Relaxed structures: P-3m1 CaMg2Bi2(0001) on P-62m CaAgP(10-10)

3 cells of CaMg2Bi2(0001) on 2 of CaAgP(10-10), with [01-10] along [1-213]; the film is strained by +1.8% and −1.4% in the plane and −0.1% along its normal. The learned potential PET-MAD placed the film on the substrate, for up to three pairs of terminations. DFT then relaxed up to 6 Å on each side of the interface, with the rest of the substrate held and the rest of the film rigid, and the same atoms of each slab alone.

The interface (24 Ag, 18 Bi, 33 Ca, 18 Mg and 24 P atoms), relaxed in r2SCAN+rVV10:
117
Lattice="4.1728 7.004 0 -4.1728 7.004 0 0 0 60.48" pbc="T T F"
P 0.003 0.016 7.751
Ca -0.001 2.828 7.76
P 0.003 7.02 7.751
Ca -0.001 9.832 7.76
Ag -2.085 5.462 7.901
Ag 2.088 5.462 7.901
Ag -2.09 7.916 9.227
Ag 2.083 7.916 9.227
P -2.086 10.497 9.631
P 2.086 10.497 9.631
Ca -0.001 5.591 10.235
Ca 0 12.595 10.235
Ca -0.001 2.028 11.262
Ca -0.001 9.032 11.262
P -2.087 7.003 11.772
P 2.086 7.003 11.772
Ag -2.086 4.381 12.241
Ag 2.086 4.381 12.241
P 0 3.502 13.764
Ca 0 6.391 13.764
Ag -2.086 8.747 13.764
Ag 2.086 8.747 13.764
P 0 10.506 13.764
Ca 0 13.395 13.764
Ag -2.086 4.381 15.287
Ag 2.086 4.381 15.287
P -2.086 7.004 15.786
P 2.086 7.004 15.786
Ca 0 2.057 16.267
Ca 0 9.061 16.267
Ca 0 5.559 17.328
Ca 0 12.563 17.328
P -2.086 3.502 17.808
P 2.086 3.502 17.808
Ag -2.086 7.883 18.307
Ag 2.086 7.883 18.307
P 0 0 19.83
Ca 0 2.889 19.83
Ag -2.086 5.245 19.83
Ag 2.086 5.245 19.83
P 0 7.004 19.83
Ca 0 9.893 19.83
Ag -2.086 7.883 21.353
Ag 2.086 7.883 21.353
P -2.086 3.502 21.852
P 2.086 3.502 21.852
Ca 0 5.559 22.332
Ca 0 12.563 22.332
Ca 0 2.057 23.393
Ca 0 9.061 23.393
P -2.086 7.004 23.874
P 2.086 7.004 23.874
Ag -2.086 4.381 24.373
Ag 2.086 4.381 24.373
P 0.001 3.507 25.822
Ca -0.002 6.401 25.905
Ag -2.053 8.727 25.892
Ag 2.051 8.736 25.881
P 0.006 10.5 25.907
Ca 0.006 13.387 25.888
Ag 2.058 4.404 27.346
Ag -2.034 4.43 27.381
P 2.078 7.019 27.944
P -2.076 6.995 27.963
Ca -0.014 2.05 28.252
Ca 0.004 9.085 28.468
Ca -0.05 12.519 29.419
Ca 0.119 5.58 29.553
P 1.984 3.427 29.764
P -1.996 3.576 29.802
Ag -2.021 7.828 30.535
Ag 1.985 7.993 30.528
Mg -0.057 2.597 31.311
Mg -2.046 5.145 31.885
Mg -1.481 10.962 32.151
Bi 3.928 6.671 32.451
Bi -0.048 8.448 32.662
Bi 0.038 4.162 33.544
Ca -2.707 8.511 34.705
Ca 1.444 6.531 34.845
Ca 1.345 10.814 34.957
Bi -1.387 6.29 36.701
Bi 2.838 8.636 36.733
Bi -1.384 10.97 36.654
Mg 0.051 3.962 37.698
Mg 0.051 8.632 37.698
Mg 0.051 13.301 37.698
Mg -1.374 6.296 39.668
Mg 2.799 8.63 39.668
Mg -1.374 10.965 39.668
Bi 0.039 3.962 40.659
Bi 0.039 8.631 40.659
Bi 0.039 13.3 40.659
Ca 1.424 6.296 42.507
Ca -2.749 8.631 42.507
Ca 1.424 10.966 42.507
Bi -1.362 6.296 44.354
Bi 2.811 8.631 44.354
Bi -1.362 10.966 44.354
Mg 0.051 3.962 45.344
Mg 0.051 8.632 45.344
Mg 0.051 13.301 45.344
Mg -1.374 6.296 47.314
Mg 2.799 8.63 47.314
Mg -1.374 10.965 47.314
Bi 0.039 3.962 48.306
Bi 0.039 8.631 48.306
Bi 0.039 13.3 48.306
Ca 1.437 6.294 50.167
Ca -2.736 8.629 50.167
Ca 1.437 10.963 50.167
Bi -1.362 6.293 52.134
Bi 2.811 8.628 52.134
Bi -1.362 10.962 52.134
Mg 0.055 3.961 52.745
Mg 0.055 8.631 52.745
Mg 0.055 13.3 52.745

The strained slab of P-3m1 CaMg2Bi2(0001) alone (18 Bi, 9 Ca and 18 Mg atoms), relaxed in r2SCAN+rVV10:
45
Lattice="4.1728 7.004 0 -4.1728 7.004 0 0 0 33.6" pbc="T T F"
Mg -1.387 6.309 6.542
Mg 2.785 8.644 6.543
Mg -1.387 10.978 6.543
Bi 0.036 3.975 7.176
Bi 0.036 8.643 7.181
Bi 0.036 13.313 7.176
Ca 1.405 6.308 9.153
Ca -2.768 8.642 9.153
Ca 1.405 10.978 9.155
Bi -1.369 6.309 10.991
Bi 2.804 8.643 10.99
Bi -1.369 10.978 10.99
Mg 0.052 3.974 11.991
Mg 0.052 8.643 11.991
Mg 0.052 13.313 11.991
Mg -1.373 6.307 13.96
Mg 2.8 8.642 13.96
Mg -1.373 10.977 13.96
Bi 0.04 3.973 14.952
Bi 0.04 8.643 14.952
Bi 0.039 13.312 14.952
Ca 1.425 6.308 16.8
Ca -2.748 8.642 16.8
Ca 1.425 10.977 16.8
Bi -1.361 6.308 18.646
Bi 2.812 8.643 18.646
Bi -1.361 10.977 18.646
Mg 0.052 3.974 19.637
Mg 0.052 8.643 19.637
Mg 0.052 13.313 19.637
Mg -1.373 6.307 21.607
Mg 2.8 8.642 21.607
Mg -1.373 10.977 21.607
Bi 0.04 3.973 22.599
Bi 0.04 8.643 22.599
Bi 0.039 13.312 22.599
Ca 1.438 6.306 24.46
Ca -2.735 8.64 24.46
Ca 1.438 10.975 24.46
Bi -1.361 6.305 26.427
Bi 2.812 8.639 26.427
Bi -1.361 10.974 26.427
Mg 0.056 3.973 27.038
Mg 0.056 8.642 27.038
Mg 0.056 13.312 27.038

The interface (24 Ag, 18 Bi, 33 Ca, 18 Mg and 24 P atoms), relaxed in r2SCAN+rVV10:
117
Lattice="4.1728 7.004 0 -4.1728 7.004 0 0 0 60.48" pbc="T T F"
Ag -2.088 8.211 7.56
Ag 2.085 8.211 7.56
P -2.086 3.642 7.825
P 2.087 3.642 7.825
Ca 0.001 5.488 8.085
Ca 0.001 12.492 8.085
Ca -0.002 2.212 9.368
Ca -0.002 9.216 9.368
P -2.087 6.979 9.769
P 2.086 6.979 9.769
Ag -2.091 4.417 10.316
Ag 2.081 4.417 10.316
Ca -0.001 6.405 11.786
Ag -2.086 8.757 11.817
Ag 2.087 8.757 11.817
Ca -0.001 13.409 11.786
P 0.002 3.528 11.883
P 0.002 10.532 11.883
Ag -2.086 4.381 13.328
Ag 2.086 4.381 13.328
P -2.086 7.004 13.827
P 2.086 7.004 13.827
Ca 0 2.057 14.307
Ca 0 9.061 14.307
Ca 0 5.559 15.368
Ca 0 12.563 15.368
P -2.086 3.502 15.849
P 2.086 3.502 15.849
Ag -2.086 7.883 16.348
Ag 2.086 7.883 16.348
P 0 0 17.871
Ca 0 2.889 17.871
Ag -2.086 5.245 17.871
Ag 2.086 5.245 17.871
P 0 7.004 17.871
Ca 0 9.893 17.871
Ag -2.086 7.883 19.394
Ag 2.086 7.883 19.394
P -2.086 3.502 19.892
P 2.086 3.502 19.892
Ca 0 5.559 20.373
Ca 0 12.563 20.373
Ca 0 2.057 21.434
Ca 0 9.061 21.434
P -2.086 7.004 21.914
P 2.086 7.004 21.914
Ag -2.086 4.381 22.413
Ag 2.086 4.381 22.413
P 0 3.502 23.936
Ca 0 6.391 23.936
Ag -2.086 8.747 23.936
Ag 2.086 8.747 23.936
P 0 10.506 23.936
Ca 0 13.395 23.936
Ag -2.106 4.373 25.439
Ag 2.103 4.364 25.446
P -2.088 6.999 25.919
P 2.092 7.005 25.925
Ca 0 9.04 26.433
Ca -0.011 2.039 26.473
Ca 0.002 5.518 27.393
Ca -0.002 12.564 27.466
P -2.073 10.506 28.019
P 2.021 10.497 28.085
Ag -2.105 7.91 28.402
Ag 2.075 7.869 28.449
P 0.025 0.227 29.806
P -0.001 6.86 29.767
Ag 2.262 5.348 29.95
Ag -2.241 5.463 29.928
Ca -0.073 3.151 29.999
Ca -0.074 9.648 30.009
Mg 0.67 6.532 32.131
Mg -3.438 7.97 32.092
Bi 2.153 3.879 32.643
Mg 0.877 11.301 32.606
Bi 2.223 8.822 33.037
Bi -1.834 6.355 33.658
Ca -0.419 3.921 35.011
Ca -0.467 8.826 35.035
Ca 3.54 6.442 35.099
Bi 0.886 1.711 36.913
Bi 0.858 6.387 36.894
Bi 0.866 11.078 36.914
Mg 2.289 4.058 37.904
Mg -1.883 6.393 37.904
Mg 2.289 8.727 37.904
Mg 0.865 1.722 39.874
Mg 0.865 6.391 39.874
Mg 0.865 11.06 39.874
Bi 2.277 4.057 40.866
Bi -1.896 6.392 40.866
Bi 2.277 8.726 40.866
Ca -0.51 4.057 42.714
Ca 3.663 6.392 42.714
Ca -0.51 8.726 42.714
Bi 0.877 1.722 44.56
Bi 0.877 6.392 44.56
Bi 0.877 11.061 44.56
Mg 2.289 4.058 45.551
Mg -1.883 6.393 45.551
Mg 2.289 8.727 45.551
Mg 0.865 1.722 47.521
Mg 0.865 6.391 47.521
Mg 0.865 11.06 47.521
Bi 2.277 4.057 48.512
Bi -1.896 6.392 48.512
Bi 2.277 8.726 48.512
Ca -0.497 4.055 50.374
Ca 3.676 6.389 50.374
Ca -0.497 8.724 50.374
Bi 0.877 1.719 52.341
Bi 0.877 6.388 52.341
Bi 0.877 11.058 52.341
Mg 2.294 4.057 52.951
Mg -1.879 6.391 52.951
Mg 2.294 8.726 52.951

The interface (24 Ag, 18 Bi, 33 Ca, 18 Mg and 24 P atoms), relaxed in r2SCAN+rVV10:
117
Lattice="4.1728 7.004 0 -4.1728 7.004 0 0 0 60.48" pbc="T T F"
Ca -0.002 1.841 7.345
Ca -0.002 8.845 7.345
P -2.089 7.099 7.797
P 2.083 7.099 7.797
Ag -2.091 4.626 8.432
Ag 2.081 4.626 8.432
P 0 3.505 9.723
P 0 10.509 9.723
Ca -0.003 6.436 9.753
Ag -2.088 8.783 9.82
Ag 2.085 8.783 9.82
Ca -0.003 13.44 9.753
Ag -2.087 4.391 11.335
Ag 2.085 4.391 11.335
P -2.088 7.015 11.838
P 2.085 7.015 11.838
Ca 0 2.057 12.285
Ca 0 9.061 12.285
Ca 0 5.559 13.347
Ca 0 12.563 13.347
P -2.086 3.502 13.827
P 2.086 3.502 13.827
Ag -2.086 7.883 14.326
Ag 2.086 7.883 14.326
P 0 0 15.849
Ca 0 2.889 15.849
Ag -2.086 5.245 15.849
Ag 2.086 5.245 15.849
P 0 7.004 15.849
Ca 0 9.893 15.849
Ag -2.086 7.883 17.372
Ag 2.086 7.883 17.372
P -2.086 3.502 17.871
P 2.086 3.502 17.871
Ca 0 5.559 18.351
Ca 0 12.563 18.351
Ca 0 2.057 19.412
Ca 0 9.061 19.412
P -2.086 7.004 19.893
P 2.086 7.004 19.893
Ag -2.086 4.381 20.392
Ag 2.086 4.381 20.392
P 0 3.502 21.915
Ca 0 6.391 21.915
Ag -2.086 8.747 21.915
Ag 2.086 8.747 21.915
P 0 10.506 21.915
Ca 0 13.395 21.915
Ag -2.086 4.381 23.437
Ag 2.086 4.381 23.437
P -2.086 7.004 23.936
P 2.086 7.004 23.936
Ca 0 2.057 24.417
Ca 0 9.061 24.417
Ca 0.002 5.556 25.478
Ca -0.003 12.558 25.479
P -2.087 3.519 25.945
P -2.086 10.486 25.923
Ag -2.102 7.867 26.422
Ag 2.087 7.899 26.426
Ag 2.077 5.244 27.871
Ca -0.037 2.892 28.004
Ag -2.082 5.321 27.983
P 0.071 6.991 28.022
P 4.116 7.027 27.999
Ca 0.032 9.893 27.987
Ag -2.036 7.969 29.352
Ag 2.065 8.112 29.517
P -2.087 10.474 29.801
P -2.104 3.681 29.991
Ca -0.119 12.428 30.362
Ca 0.126 5.385 30.451
Mg -2.044 9.702 32.196
Mg -2.16 4.401 32.525
Mg 2.114 7.469 32.642
Bi -0.753 7.164 33.006
Bi -0.684 11.985 33.493
Bi -0.46 2.506 33.645
Ca 0.734 4.946 35.28
Ca -3.33 7.192 35.323
Ca 0.72 9.542 35.315
Bi 2.163 7.233 37.148
Bi -2.004 9.573 37.145
Bi -2.006 4.883 37.151
Mg -0.585 2.561 38.146
Mg -0.585 7.23 38.146
Mg -0.585 11.899 38.146
Mg -2.009 4.894 40.116
Mg 2.163 7.229 40.116
Mg -2.009 9.563 40.116
Bi -0.597 2.56 41.107
Bi -0.597 7.229 41.107
Bi -0.597 11.899 41.107
Ca 0.789 4.894 42.955
Ca -3.384 7.229 42.955
Ca 0.789 9.563 42.955
Bi -1.998 4.894 44.801
Bi 2.175 7.229 44.801
Bi -1.998 9.564 44.801
Mg -0.585 2.561 45.792
Mg -0.585 7.23 45.792
Mg -0.585 11.899 45.792
Mg -2.009 4.894 47.762
Mg 2.163 7.229 47.762
Mg -2.009 9.563 47.762
Bi -0.597 2.56 48.754
Bi -0.597 7.229 48.754
Bi -0.597 11.899 48.754
Ca 0.801 4.892 50.615
Ca -3.372 7.227 50.615
Ca 0.801 9.562 50.615
Bi -1.997 4.891 52.582
Bi 2.175 7.226 52.582
Bi -1.998 9.56 52.582
Mg -0.581 2.559 53.193
Mg -0.581 7.229 53.193
Mg -0.581 11.898 53.193
